Relaxed point defects in PoPb2O6 (P-31m)

Each is one defect in a periodic cell, named by the atoms that it adds and removes. Nearby atoms may have rearranged, and its site needn't be the most stable one. Unless it was free, the lattice is the bulk crystal's, which may come from another functional.

One O vacancy (O35Pb12Po6, charge +2), loosely relaxed in r2SCAN:
53
Lattice="0 9.7328 0 8.4289 4.8664 0 -2.8096 4.8664 -9.4447" pbc="T T T"
Po 2.781 14.602 -9.434
O 4.615 11.387 -8.32
O 4.701 14.605 -8.305
O 4.604 17.81 -8.325
O -0.888 8.028 -8.239
O 1.938 9.736 -8.22
O -0.877 11.418 -8.223
O 1.81 12.967 -8.161
O 1.823 16.234 -8.145
Pb 5.636 12.98 -7.182
Pb 5.638 16.222 -7.18
Pb 2.858 8.122 -7.062
Pb 2.856 11.353 -7.074
Pb 0.078 6.606 -6.898
Pb 0.078 12.865 -6.896
O 6.54 8.24 -6.161
O 6.544 11.239 -6.15
O 3.82 12.969 -5.964
O 6.55 14.595 -6.023
O 0.871 4.869 -5.919
O 3.84 6.52 -5.941
O 3.756 9.741 -5.929
O 1.026 8.164 -5.837
O 1.038 11.314 -5.831
Po -0.011 9.734 -4.667
Po 5.578 9.731 -4.696
Po 2.895 14.603 -4.689
O -0.874 4.875 -3.529
O 1.893 6.472 -3.472
O -0.995 8.027 -3.538
O 4.625 8.145 -3.502
O 1.883 9.733 -3.507
O 4.642 11.304 -3.481
O -0.991 11.439 -3.533
O 1.885 12.986 -3.488
O 4.754 14.597 -3.494
Pb 5.614 6.545 -2.387
Pb 5.615 12.921 -2.381
Pb 0 3.278 -2.347
Pb 0.002 6.46 -2.343
Pb 2.769 8.118 -2.336
Pb 2.765 11.35 -2.34
O 0.872 1.629 -1.237
O 3.783 3.243 -1.235
O 0.922 4.863 -1.166
O 6.615 4.87 -1.222
O 3.797 6.502 -1.222
O 0.873 8.11 -1.237
O 6.522 8.152 -1.237
O 6.541 11.341 -1.211
O 3.54 9.733 -1.073
Po 8.29 4.865 -0.068
Po 2.868 4.867 -0.008

One O vacancy (O35Pb12Po6, charge +1, atomic moments summing to 0.8 μB), loosely relaxed in r2SCAN:
53
Lattice="0 9.7328 0 8.4289 4.8664 0 -2.8096 4.8664 -9.4447" pbc="T T T"
Po 2.81 14.608 -9.433
O -0.962 8.16 -8.265
O 4.67 11.375 -8.276
O 4.708 14.635 -8.279
O 4.584 17.845 -8.291
O 1.926 9.72 -8.242
O -0.884 11.449 -8.198
O 1.824 12.955 -8.185
O 1.944 16.202 -8.235
Pb 5.631 16.275 -7.16
Pb -0.021 6.434 -7.13
Pb 2.863 11.331 -7.112
Pb 5.625 13.024 -7.12
Pb 2.788 8.096 -7.043
Pb 0.115 12.879 -6.868
O 6.56 8.293 -6.162
O 0.909 8.044 -5.961
O 6.477 11.386 -5.957
O 3.773 12.973 -5.975
O 6.523 14.656 -5.972
O 1 4.824 -5.857
O 3.832 6.533 -5.927
O 3.708 9.728 -5.92
O 1.049 11.279 -5.86
Po -0.012 9.667 -4.713
Po 5.573 9.789 -4.707
Po 2.868 14.596 -4.696
O -0.954 11.396 -3.57
O -0.895 4.878 -3.542
O 1.892 6.486 -3.485
O -0.995 8.065 -3.495
O 4.637 8.149 -3.485
O 1.893 9.702 -3.504
O 4.646 11.329 -3.455
O 1.882 12.959 -3.499
O 4.789 14.578 -3.453
Pb 0.002 3.258 -2.381
Pb 0.009 6.468 -2.382
Pb 5.636 6.538 -2.412
Pb 2.794 8.108 -2.319
Pb 2.766 11.333 -2.339
Pb 5.61 12.938 -2.319
O 6.578 8.094 -1.252
O 0.884 1.62 -1.237
O 3.743 3.239 -1.211
O 0.913 4.866 -1.213
O 6.634 4.881 -1.186
O 3.814 6.509 -1.23
O 0.888 8.092 -1.222
O 6.571 11.351 -1.212
O 3.551 9.741 -1.059
Po 8.319 4.86 -0.053
Po 2.825 4.879 -0.008

One Pb vacancy (O36Pb11Po6, charge -4), loosely relaxed in r2SCAN:
53
Lattice="0 9.7328 0 8.4289 4.8664 0 -2.8096 4.8664 -9.4447" pbc="T T T"
Po 0.052 9.673 -9.379
Po 5.547 9.712 -9.38
Po 2.842 14.678 -9.379
O -0.847 8.19 -8.323
O 4.689 11.214 -8.318
O 4.588 14.646 -8.335
O 1.966 9.777 -8.186
O -0.926 11.327 -8.218
O 1.881 13 -8.232
O -0.939 14.603 -8.239
O 1.794 16.266 -8.171
O 4.677 17.753 -8.186
Pb -0.21 6.615 -7.092
Pb 2.814 8.114 -7.055
Pb 3.021 11.476 -7.086
Pb 0.005 12.981 -7.116
Pb 5.622 15.972 -7.086
O 0.846 4.91 -5.978
O 6.562 8.026 -6
O 0.926 8.14 -5.951
O 1.023 11.403 -5.996
O 3.751 6.472 -5.945
O 3.759 9.732 -5.932
O 6.553 11.224 -5.853
O 3.64 13.052 -5.852
O 6.655 14.644 -5.833
Po 5.7 9.713 -4.794
Po -0.027 9.805 -4.792
Po 2.755 14.54 -4.792
O -0.922 8.112 -3.552
O 4.693 14.622 -3.551
O -0.851 4.832 -3.465
O 1.827 6.551 -3.508
O 4.641 8.029 -3.522
O 1.99 9.744 -3.529
O 4.685 11.321 -3.529
O 1.805 12.936 -3.461
O -0.936 11.416 -3.437
Pb 5.621 12.979 -2.51
Pb 0.02 6.499 -2.369
Pb 5.604 6.501 -2.36
Pb 2.814 8.111 -2.364
Pb 2.813 11.332 -2.365
Pb 0.006 3.244 -2.213
O 3.805 3.212 -1.283
O 6.476 4.827 -1.26
O 6.572 11.431 -1.274
O 0.96 1.609 -1.178
O 0.935 4.886 -1.175
O 3.812 6.569 -1.204
O 0.97 8.042 -1.225
O 6.534 8.132 -1.194
O 3.639 9.736 -1.195

One Po vacancy (O36Pb12Po5, charge -4), loosely relaxed in r2SCAN:
53
Lattice="0 9.7328 0 8.4289 4.8664 0 -2.8096 4.8664 -9.4447" pbc="T T T"
Po 0.001 9.73 -9.439
O 1.873 12.978 -8.259
O 4.69 14.599 -8.267
O -0.93 8.136 -8.166
O 1.864 9.733 -8.175
O 4.586 11.521 -8.22
O -0.745 14.596 -8.22
O 1.879 16.207 -8.249
O 4.587 17.672 -8.219
O -0.918 11.313 -8.148
Pb -0.007 6.453 -7.115
Pb 2.845 8.096 -7.114
Pb 2.844 11.366 -7.115
Pb -0.003 13.008 -7.112
Pb 5.591 12.954 -7.112
Pb 5.592 16.24 -7.108
O 0.974 8.058 -5.986
O 0.987 11.42 -5.967
O 6.452 14.594 -5.952
O 0.93 4.865 -5.9
O 3.758 6.502 -5.887
O 6.556 8.119 -5.895
O 3.743 9.729 -5.884
O 6.562 11.35 -5.887
O 3.758 12.959 -5.891
Po 0.003 9.73 -4.711
Po 5.619 9.73 -4.735
Po 2.812 14.596 -4.726
O 1.866 6.5 -3.562
O -0.939 8.111 -3.56
O 1.88 9.732 -3.563
O -0.934 11.342 -3.554
O 1.866 12.957 -3.561
O -0.829 4.866 -3.495
O 4.635 8.04 -3.481
O 4.649 11.403 -3.459
O 4.691 14.595 -3.548
Pb 0.031 3.219 -2.34
Pb 0.035 6.506 -2.338
Pb 5.626 6.45 -2.336
Pb 2.775 8.092 -2.336
Pb 2.778 11.365 -2.331
Pb 5.628 13.01 -2.331
O 6.541 8.147 -1.301
O 3.758 9.724 -1.273
O 6.554 11.325 -1.282
O 1.034 1.787 -1.228
O 3.744 3.252 -1.196
O 0.934 4.86 -1.183
O 6.368 4.865 -1.227
O 3.75 6.481 -1.191
O 1.037 7.938 -1.228
Po 5.622 9.731 -0.009

One interstitial O atom (O37Pb12Po6, charge -2), loosely relaxed in r2SCAN:
55
Lattice="0 9.7328 0 8.4289 4.8664 0 -2.8096 4.8664 -9.4447" pbc="T T T"
O 1.943 9.651 -8.386
O -1.03 11.35 -8.38
O 1.844 12.94 -8.304
O -0.884 14.639 -8.26
O 4.66 17.808 -8.263
O -0.983 8.053 -8.217
O 4.695 11.396 -8.237
O 4.601 14.561 -8.156
O 1.882 16.121 -8.139
Pb 2.797 11.317 -7.201
Pb -0.027 12.95 -7.201
Pb 2.798 8.085 -7.107
Pb 5.606 16.198 -7.112
Pb 0.015 6.472 -7.001
Pb 5.592 12.981 -7
O 0.802 11.111 -6.398
O 0.965 8.103 -5.972
O 6.58 8.096 -6.007
O 3.711 9.742 -5.99
O 6.502 14.615 -5.961
O 0.838 4.755 -5.905
O 3.815 6.595 -5.89
O 6.55 11.336 -5.921
O 3.683 12.872 -5.923
Po 5.592 9.68 -4.734
Po 2.82 4.885 -4.623
Po 0.162 9.993 -4.637
O 1.205 11.815 -4.031
O -0.911 4.869 -3.562
O 2.023 9.538 -3.553
O 1.858 6.527 -3.5
O 4.667 8.096 -3.458
O 4.683 11.353 -3.546
O 4.733 14.605 -3.518
O 7.27 16.221 -3.509
O -0.964 8.075 -3.447
O 2.249 3.903 -2.85
Pb 0.05 3.229 -2.502
Pb 2.772 11.389 -2.506
Pb -0.013 6.481 -2.353
Pb 5.621 12.96 -2.351
Pb 5.592 6.487 -2.287
Pb 2.823 8.088 -2.285
O 0.946 1.625 -1.258
O 6.6 8.106 -1.256
O 6.544 4.861 -1.187
O 3.74 6.461 -1.184
O 0.93 8.121 -1.207
O 3.682 9.769 -1.237
O 6.562 11.351 -1.202
O 3.893 3.005 -1.076
O 0.64 4.868 -1.06
Po 2.73 4.729 -0.069
Po 5.623 9.737 -0.041
Po 0.013 9.755 -0.024

One interstitial O atom (O37Pb12Po6, charge -1, atomic moments summing to 0.9 μB), loosely relaxed in r2SCAN:
55
Lattice="0 9.7328 0 8.4289 4.8664 0 -2.8096 4.8664 -9.4447" pbc="T T T"
O -0.985 8.05 -8.263
O 1.861 9.671 -8.27
O -0.982 11.295 -8.268
O 4.659 11.335 -8.259
O 1.827 12.913 -8.281
O -0.926 14.574 -8.278
O 4.662 17.816 -8.272
O 4.616 14.565 -8.168
O 1.881 16.126 -8.159
Pb -0.01 6.443 -7.096
Pb 2.794 8.067 -7.097
Pb 2.781 11.306 -7.146
Pb -0.032 12.927 -7.147
Pb 5.584 12.945 -7.09
Pb 5.591 16.184 -7.097
O 0.891 11.264 -6.05
O 0.91 8.076 -5.98
O 6.545 8.078 -5.98
O 3.718 9.704 -5.967
O 6.557 11.346 -5.968
O 3.729 12.882 -5.962
O 6.52 14.554 -5.96
O 0.83 4.798 -5.95
O 3.775 6.524 -5.911
Po 5.603 9.703 -4.758
Po -0.021 9.689 -4.728
Po 2.761 4.786 -4.629
O 1.544 12.411 -4.084
O -0.875 4.858 -3.558
O 1.816 6.55 -3.557
O 4.78 14.581 -3.574
O -0.972 8.064 -3.494
O 4.663 8.094 -3.534
O 1.899 9.691 -3.534
O -0.968 11.316 -3.499
O 4.657 11.37 -3.541
O 2.318 4.022 -2.632
Pb 0.03 3.251 -2.42
Pb 5.62 6.48 -2.39
Pb 2.801 8.107 -2.386
Pb 2.806 11.38 -2.421
Pb -0.007 6.466 -2.343
Pb 5.605 12.958 -2.343
O 0.974 1.667 -1.266
O 3.744 6.468 -1.275
O 6.552 8.09 -1.281
O 6.503 4.854 -1.208
O 0.939 8.091 -1.234
O 3.697 9.713 -1.247
O 6.552 11.336 -1.24
O 3.931 2.967 -1.002
O 0.587 4.885 -0.986
Po 2.737 4.743 -0.133
Po 5.605 9.71 -0.04
Po 8.415 14.582 -0.028

One interstitial Pb atom (O36Pb13Po6, charge +4), loosely relaxed in r2SCAN:
55
Lattice="0 9.7328 0 8.4289 4.8664 0 -2.8096 4.8664 -9.4447" pbc="T T T"
O -0.935 11.278 -8.353
O 1.931 12.95 -8.371
O -0.938 14.63 -8.377
O -1.126 8.045 -8.231
O 2.019 9.775 -8.236
O 4.763 11.51 -8.22
O 4.849 14.421 -8.222
O 1.8 16.225 -8.178
O 4.688 17.703 -8.218
Pb 0.012 12.961 -7.526
Pb -0.061 6.421 -7.093
Pb 2.827 8.09 -7.093
Pb 2.823 11.42 -7.092
Pb 5.711 16.156 -7.098
Pb 5.639 12.955 -6.672
O -1.664 3.188 -5.984
O 0.8 4.68 -5.966
O 3.879 6.529 -5.963
O 0.937 8.005 -6.01
O 3.646 9.769 -5.964
O 0.89 11.519 -5.965
O 6.601 11.294 -5.824
O 3.712 12.969 -5.838
O 6.587 14.621 -5.814
Po 2.967 4.99 -4.687
Po 0.068 9.526 -4.689
Po 5.445 9.754 -4.685
Pb 0.019 3.22 -4.439
O -1.038 4.806 -3.546
O 1.859 6.512 -3.46
O -0.902 8.021 -3.547
O 4.66 8.048 -3.456
O 1.961 9.714 -3.466
O -0.839 11.24 -3.543
O 4.632 11.33 -3.528
O 1.926 13.072 -3.545
O 4.745 14.633 -3.546
Pb 0.017 6.311 -2.371
Pb 5.764 6.546 -2.374
Pb 2.694 11.409 -2.371
Pb 5.64 12.952 -2.438
Pb 2.82 8.092 -2.305
O 3.798 3.177 -1.286
O 6.507 4.844 -1.286
O 6.608 11.379 -1.285
O 0.859 1.508 -1.209
O 1.075 4.804 -1.208
O 3.835 6.472 -1.211
O 0.921 8.034 -1.213
O 6.531 8.215 -1.205
O 3.705 9.766 -1.187
Pb 0.015 3.221 -0.312
Po 3.022 4.887 -0.055
Po 5.496 9.848 -0.059
Po 8.382 14.395 -0.056

One interstitial Pb atom (O36Pb13Po6, charge +2), loosely relaxed in r2SCAN:
55
Lattice="0 9.7328 0 8.4289 4.8664 0 -2.8096 4.8664 -9.4447" pbc="T T T"
O -0.884 11.304 -8.301
O 1.916 12.956 -8.265
O -0.944 14.663 -8.334
O 4.741 17.836 -8.284
O -0.961 8.023 -8.152
O 4.811 14.549 -8.183
O 2.022 9.785 -8.121
O 4.671 11.349 -8.052
O 1.847 16.215 -8.027
Pb 0.012 13.013 -7.417
Pb 5.756 16.146 -7.074
Pb -0.031 6.439 -6.987
Pb 2.836 8.131 -7.043
Pb 2.818 11.412 -6.961
Pb 5.647 12.926 -6.866
O -1.658 3.206 -6.009
O 3.989 6.706 -5.961
O 0.955 8.04 -5.883
O 3.711 9.739 -5.877
O 3.765 13.021 -5.864
O 6.616 14.512 -5.875
O 0.786 4.679 -5.837
O 6.593 11.312 -5.805
O 0.897 11.506 -5.839
Po 2.972 5.016 -4.741
Po 5.505 9.681 -4.702
Po 0.032 9.498 -4.633
Pb 0.115 3.086 -4.192
O 7.158 16.132 -3.841
O 2.089 9.581 -3.633
O 2.118 13.181 -3.649
O 1.839 6.511 -3.487
O -0.926 7.986 -3.504
O 4.598 8.048 -3.506
O 4.685 11.3 -3.543
O 4.684 14.608 -3.483
O -0.95 4.725 -3.445
Pb 2.778 11.352 -2.488
Pb 5.624 12.939 -2.401
Pb 0.036 6.318 -2.329
Pb 5.657 6.544 -2.349
Pb 2.796 8.087 -2.312
O 0.731 11.401 -2.249
O 6.608 11.358 -1.26
O 3.799 3.108 -1.249
O 6.492 4.833 -1.242
O 1.216 4.942 -1.209
O 3.787 6.493 -1.179
O 0.884 8.069 -1.207
O 6.271 8.248 -1.225
O 3.649 9.765 -1.16
Pb 0.044 3.088 -0.568
Po 2.963 4.866 -0.026
Po 5.499 9.796 -0.037
Po 8.341 14.411 -0.011

One interstitial Po atom (O36Pb12Po7, charge +6), loosely relaxed in r2SCAN:
55
Lattice="0 9.7328 0 8.4289 4.8664 0 -2.8096 4.8664 -9.4447" pbc="T T T"
O -0.929 11.23 -8.376
O 1.963 12.95 -8.407
O -0.973 14.647 -8.406
O -1.131 8.05 -8.245
O 2.034 9.781 -8.204
O 4.775 11.497 -8.232
O 4.836 14.406 -8.238
O 4.703 17.677 -8.186
O 1.785 16.199 -8.124
Pb 0.01 12.958 -7.725
Pb -0.098 6.433 -7.119
Pb 2.829 8.081 -7.092
Pb 2.853 11.431 -7.12
Pb 5.718 16.11 -7.127
Pb 5.64 12.944 -6.674
O 0.783 4.602 -5.984
O 0.934 7.995 -5.989
O 0.848 11.56 -5.973
O -1.584 12.917 -6.002
O 3.899 6.537 -5.929
O 3.636 9.766 -5.933
O 6.603 11.278 -5.826
O 3.704 12.962 -5.846
O 6.585 14.617 -5.818
Po 3.025 5.041 -4.7
Po 0.085 9.447 -4.698
Po 5.363 9.762 -4.697
Po 0.02 3.211 -4.613
O -0.919 4.676 -3.602
O -0.881 7.966 -3.575
O 4.578 11.328 -3.562
O -0.8 11.39 -3.605
O 1.762 13.027 -3.598
O 4.775 14.664 -3.571
O 1.878 6.51 -3.481
O 4.65 8.057 -3.461
O 1.95 9.691 -3.479
Pb 5.64 12.94 -2.494
Pb 0.057 6.282 -2.371
Pb 5.763 6.577 -2.368
Pb 2.655 11.377 -2.365
Pb 2.818 8.084 -2.3
O 3.774 3.172 -1.374
O 6.529 4.848 -1.372
O 6.609 11.334 -1.382
O 0.821 1.482 -1.22
O 1.115 4.781 -1.214
O 3.835 6.467 -1.206
O 0.929 8.012 -1.198
O 6.529 8.241 -1.209
O 3.694 9.754 -1.177
Pb 0.016 3.214 -0.323
Po 3.032 4.855 -0.081
Po 5.51 9.859 -0.085
Po 8.354 14.389 -0.082

One interstitial Po atom (O36Pb12Po7, charge +4), loosely relaxed in r2SCAN:
55
Lattice="0 9.7328 0 8.4289 4.8664 0 -2.8096 4.8664 -9.4447" pbc="T T T"
O -0.944 11.274 -8.374
O 1.944 12.947 -8.393
O -0.931 14.643 -8.398
O -1.129 8.039 -8.234
O 2.008 9.763 -8.23
O 4.753 11.512 -8.228
O 4.852 14.427 -8.228
O 1.81 16.209 -8.164
O 4.678 17.714 -8.23
Pb 0.015 12.961 -7.572
Pb -0.063 6.413 -7.093
Pb 2.823 8.088 -7.088
Pb 2.819 11.42 -7.1
Pb 5.717 16.166 -7.106
Pb 5.638 12.957 -6.678
O -1.654 3.197 -6.032
O 0.79 4.658 -5.997
O 3.908 6.554 -5.959
O 0.931 7.979 -6.007
O 3.637 9.779 -5.961
O 0.895 11.535 -6.019
O 6.584 11.288 -5.836
O 3.714 12.977 -5.847
O 6.589 14.616 -5.822
Po 2.996 4.997 -4.677
Po 0.043 9.502 -4.675
Po 5.427 9.773 -4.68
Po 0.026 3.221 -4.419
O -1.041 4.897 -3.571
O -0.913 8.022 -3.537
O 1.957 9.723 -3.451
O -0.914 11.146 -3.541
O 4.629 11.335 -3.522
O 2.021 13.084 -3.547
O 4.738 14.62 -3.524
O 1.865 6.514 -3.447
O 4.662 8.044 -3.444
Pb 5.637 12.944 -2.415
Pb 0.025 6.327 -2.35
Pb 5.748 6.531 -2.345
Pb 2.823 8.096 -2.307
Pb 2.703 11.404 -2.347
O 6.618 11.391 -1.263
O 0.837 1.524 -1.24
O 3.813 3.147 -1.244
O 1.079 4.787 -1.231
O 6.474 4.825 -1.237
O 3.83 6.47 -1.194
O 0.924 8.041 -1.206
O 6.547 8.228 -1.235
O 3.715 9.761 -1.18
Pb 0.015 3.225 -0.31
Po 5.505 9.852 -0.056
Po 8.367 14.399 -0.054
Po 3.023 4.875 -0.048

One interstitial Po atom (O36Pb12Po7, charge +5, atomic moments summing to 0.9 μB), loosely relaxed in r2SCAN:
55
Lattice="0 9.7328 0 8.4289 4.8664 0 -2.8096 4.8664 -9.4447" pbc="T T T"
O -0.929 11.245 -8.389
O 1.954 12.952 -8.412
O -0.958 14.635 -8.416
O -1.13 8.041 -8.245
O 2.027 9.771 -8.23
O 4.764 11.503 -8.236
O 4.846 14.413 -8.24
O 1.788 16.211 -8.169
O 4.684 17.679 -8.229
Pb 0.014 12.954 -7.657
Pb -0.085 6.416 -7.12
Pb 2.826 8.08 -7.109
Pb 2.838 11.426 -7.122
Pb 5.721 16.132 -7.131
Pb 5.639 12.948 -6.679
O 0.781 4.638 -6.017
O 3.898 6.539 -5.957
O 0.937 7.981 -6.006
O 3.642 9.765 -5.96
O 0.885 11.539 -6.02
O -1.63 12.908 -6.045
O 3.709 12.968 -5.852
O 6.594 11.279 -5.837
O 6.588 14.614 -5.825
Po 3.009 5.023 -4.706
Po 0.076 9.466 -4.705
Po 5.389 9.757 -4.705
Po 0.021 3.209 -4.523
O -0.979 4.783 -3.58
O -0.89 7.996 -3.568
O -0.85 11.267 -3.563
O 4.605 11.32 -3.557
O 1.888 13.047 -3.57
O 4.752 14.641 -3.564
O 1.871 6.508 -3.471
O 4.655 8.045 -3.462
O 1.954 9.699 -3.474
Pb 5.638 12.937 -2.475
Pb 0.042 6.301 -2.365
Pb 5.754 6.551 -2.363
Pb 2.679 11.383 -2.363
Pb 2.821 8.084 -2.31
O 3.798 3.153 -1.326
O 6.496 4.83 -1.321
O 6.612 11.363 -1.339
O 0.836 1.497 -1.224
O 1.095 4.784 -1.219
O 3.831 6.464 -1.209
O 0.928 8.025 -1.209
O 6.536 8.228 -1.222
O 3.706 9.751 -1.188
Pb 0.015 3.215 -0.324
Po 3.028 4.86 -0.075
Po 5.508 9.854 -0.081
Po 8.361 14.388 -0.077

One interstitial Po atom (O36Pb12Po7, charge +3, atomic moments summing to 0.8 μB), loosely relaxed in r2SCAN:
55
Lattice="0 9.7328 0 8.4289 4.8664 0 -2.8096 4.8664 -9.4447" pbc="T T T"
O -0.933 11.278 -8.378
O 1.938 12.958 -8.404
O -0.934 14.64 -8.398
O -1.12 8.048 -8.237
O 2.003 9.746 -8.238
O 4.768 11.521 -8.241
O 4.838 14.417 -8.233
O 1.818 16.215 -8.17
O 4.676 17.707 -8.236
Pb 0.014 12.961 -7.574
Pb -0.063 6.415 -7.095
Pb 2.825 8.085 -7.088
Pb 2.815 11.419 -7.098
Pb 5.714 16.163 -7.105
Pb 5.632 12.957 -6.678
O -1.653 3.206 -6.019
O 0.796 4.661 -6.005
O 0.94 7.976 -5.993
O 3.647 9.766 -5.964
O 0.871 11.532 -6.006
O 3.891 6.56 -5.948
O 6.577 11.291 -5.839
O 3.716 12.992 -5.838
O 6.592 14.612 -5.827
Po 2.99 5.002 -4.676
Po 0.05 9.5 -4.674
Po 5.427 9.762 -4.681
Po 0.022 3.221 -4.421
O -1.052 4.904 -3.578
O 2.019 13.09 -3.558
O 1.886 6.519 -3.451
O -0.915 8.026 -3.541
O 4.67 8.054 -3.452
O 1.94 9.689 -3.464
O -0.901 11.156 -3.544
O 4.65 11.335 -3.537
O 4.743 14.621 -3.533
Pb 2.698 11.401 -2.356
Pb 5.633 12.946 -2.42
Pb 0.02 6.326 -2.342
Pb 5.752 6.532 -2.341
Pb 2.826 8.091 -2.304
O 6.588 11.401 -1.251
O 0.82 1.516 -1.226
O 3.829 3.164 -1.229
O 1.083 4.782 -1.219
O 6.491 4.816 -1.238
O 3.825 6.464 -1.184
O 0.924 8.047 -1.191
O 6.551 8.24 -1.23
O 3.717 9.752 -1.183
Pb 0.016 3.222 -0.308
Po 5.508 9.853 -0.056
Po 8.361 14.399 -0.051
Po 3.027 4.861 -0.048

O in place of one Pb atom (O37Pb11Po6, charge -2), loosely relaxed in r2SCAN:
54
Lattice="0 9.7328 0 8.4289 4.8664 0 -2.8096 4.8664 -9.4447" pbc="T T T"
Po 0.109 9.751 -9.44
Po 2.864 14.61 -9.386
O -0.672 8.226 -8.42
O -0.975 14.593 -8.311
O 4.597 14.589 -8.343
O 2.073 9.838 -8.171
O -0.933 11.325 -8.224
O 1.911 16.246 -8.238
O 4.727 17.735 -8.216
O 1.83 12.999 -8.132
O 4.728 11.297 -7.967
O 5.641 12.176 -7.331
Pb -0.052 6.606 -7.246
Pb 2.882 8.119 -7.086
Pb -0.093 13.008 -7.091
Pb 5.621 15.913 -7.091
Pb 2.815 11.475 -6.873
O 6.365 11.468 -6.277
O 0.69 4.974 -5.975
O 6.479 7.992 -5.982
O 0.967 8.117 -6.012
O 3.759 6.458 -5.941
O 0.871 11.406 -5.906
O 3.731 9.689 -5.824
O 6.639 14.575 -5.839
O 3.567 13.056 -5.732
Po -0.066 9.73 -4.788
Po 2.742 4.865 -4.732
Po 5.608 9.622 -4.732
O -0.982 7.982 -3.598
O 4.734 8.158 -3.584
O 4.638 14.63 -3.569
O 1.977 9.776 -3.518
O 4.673 11.274 -3.521
O -0.937 11.375 -3.474
O -0.891 4.793 -3.427
O 1.796 6.645 -3.437
O 1.81 12.955 -3.439
Pb 5.606 12.942 -2.511
Pb 5.647 6.476 -2.406
Pb 2.812 8.192 -2.386
Pb -0.018 6.456 -2.335
Pb 2.805 11.355 -2.342
Pb 0.017 3.225 -2.227
O 3.818 3.237 -1.301
O 6.488 4.789 -1.303
O 3.859 6.686 -1.311
O 0.948 1.591 -1.163
O 0.98 4.895 -1.166
O 6.59 8.012 -1.154
O 0.901 8.123 -1.187
O 3.621 9.75 -1.188
O 6.568 11.398 -1.237
Po -0.01 9.592 -0.039

O in place of one Pb atom (O37Pb11Po6, charge -4), loosely relaxed in r2SCAN:
54
Lattice="0 9.7328 0 8.4289 4.8664 0 -2.8096 4.8664 -9.4447" pbc="T T T"
Po 2.772 14.669 -9.364
O -0.983 14.52 -8.271
O 4.527 14.682 -8.337
O 2.065 9.858 -8.218
O 4.787 11.242 -8.225
O -0.917 11.388 -8.239
O 1.899 13.026 -8.168
O 1.694 16.252 -8.201
O 4.67 17.732 -8.222
O -0.568 8.578 -8.096
O 5.883 12.153 -8.125
Pb -0.451 6.682 -7.191
Pb 2.726 8.091 -7.095
Pb 0 12.998 -7.067
Pb 5.615 15.96 -7.097
Pb 2.978 11.473 -6.962
O 0.82 4.92 -5.974
O 3.7 6.466 -5.987
O 6.538 8.008 -5.988
O 0.977 11.386 -5.964
O 0.891 8.059 -5.901
O 3.772 9.672 -5.949
O 3.627 13.067 -5.783
O 6.569 14.667 -5.755
O 6.633 11.175 -5.633
Po -0.053 9.755 -4.799
Po 2.685 14.58 -4.801
Po 5.679 9.636 -4.75
O 4.632 7.951 -3.564
O 1.978 9.732 -3.558
O -0.935 8.124 -3.512
O 4.666 11.313 -3.536
O 4.633 14.632 -3.487
O -0.875 4.745 -3.417
O 1.794 6.55 -3.443
O -0.917 11.39 -3.405
O 1.783 12.956 -3.448
Pb 5.581 12.98 -2.507
Pb -0.046 6.447 -2.392
Pb 5.631 6.49 -2.359
Pb 2.819 8.133 -2.414
Pb 2.806 11.343 -2.402
Pb 0.016 3.208 -2.142
O 3.778 3.199 -1.262
O 6.543 11.433 -1.284
O 1.003 1.554 -1.191
O 6.469 4.804 -1.239
O 3.87 6.737 -1.18
O 0.935 8.028 -1.223
O 3.608 9.737 -1.23
O 0.918 4.899 -1.14
O 6.544 8.084 -1.135
Po 2.924 4.95 -0.018
Po -0.008 9.518 -0.031

O in place of one Pb atom (O37Pb11Po6, charge -6), loosely relaxed in r2SCAN:
54
Lattice="0 9.7328 0 8.4289 4.8664 0 -2.8096 4.8664 -9.4447" pbc="T T T"
Po 5.413 9.762 -9.368
Po 2.782 14.642 -9.375
Po -0.019 9.409 -9.176
O 0.159 7.355 -8.983
O 4.683 14.698 -8.637
O 4.515 11.299 -8.297
O 4.617 17.921 -8.344
O 1.734 12.988 -8.199
O -1.222 14.645 -8.195
O 1.879 9.669 -8.111
O -1.104 11.343 -7.993
O 2.138 15.942 -7.954
O -1.292 8.791 -7.583
Pb -0.391 6.696 -7.08
Pb 2.923 8.009 -7.079
Pb -0.208 13.006 -7.094
Pb 2.874 11.49 -7.023
Pb 5.698 15.203 -6.921
O 0.597 4.942 -6.04
O 3.978 6.453 -5.955
O 1.03 7.977 -5.951
O 3.625 13.281 -6.028
O 3.705 9.721 -5.926
O 0.982 11.423 -5.944
O 6.485 8.134 -5.812
O 6.41 11.334 -5.792
O 6.474 14.509 -5.143
Po 2.645 4.913 -4.822
Po 5.65 9.7 -4.778
Po 0.091 9.726 -4.671
O 4.497 11.462 -3.629
O 1.834 13.001 -3.622
O 4.414 14.708 -3.604
O -0.866 4.935 -3.478
O 4.517 8.049 -3.522
O -0.872 11.325 -3.503
O 1.718 6.604 -3.365
O -0.783 8.098 -3.423
O 1.932 9.789 -3.368
Pb 5.598 13.05 -2.77
Pb -0.023 3.254 -2.419
Pb 5.505 6.516 -2.412
Pb 2.752 8.115 -2.219
Pb 2.827 11.466 -2.218
Pb -0.033 6.46 -2.102
O 3.866 3.444 -1.496
O 6.36 4.831 -1.421
O 6.388 11.425 -1.35
O 6.549 8.054 -1.342
O 0.946 1.769 -1.249
O 0.938 4.758 -1.205
O 3.792 6.615 -1.122
O 3.62 9.793 -1.146
O 0.924 8.056 -1.032
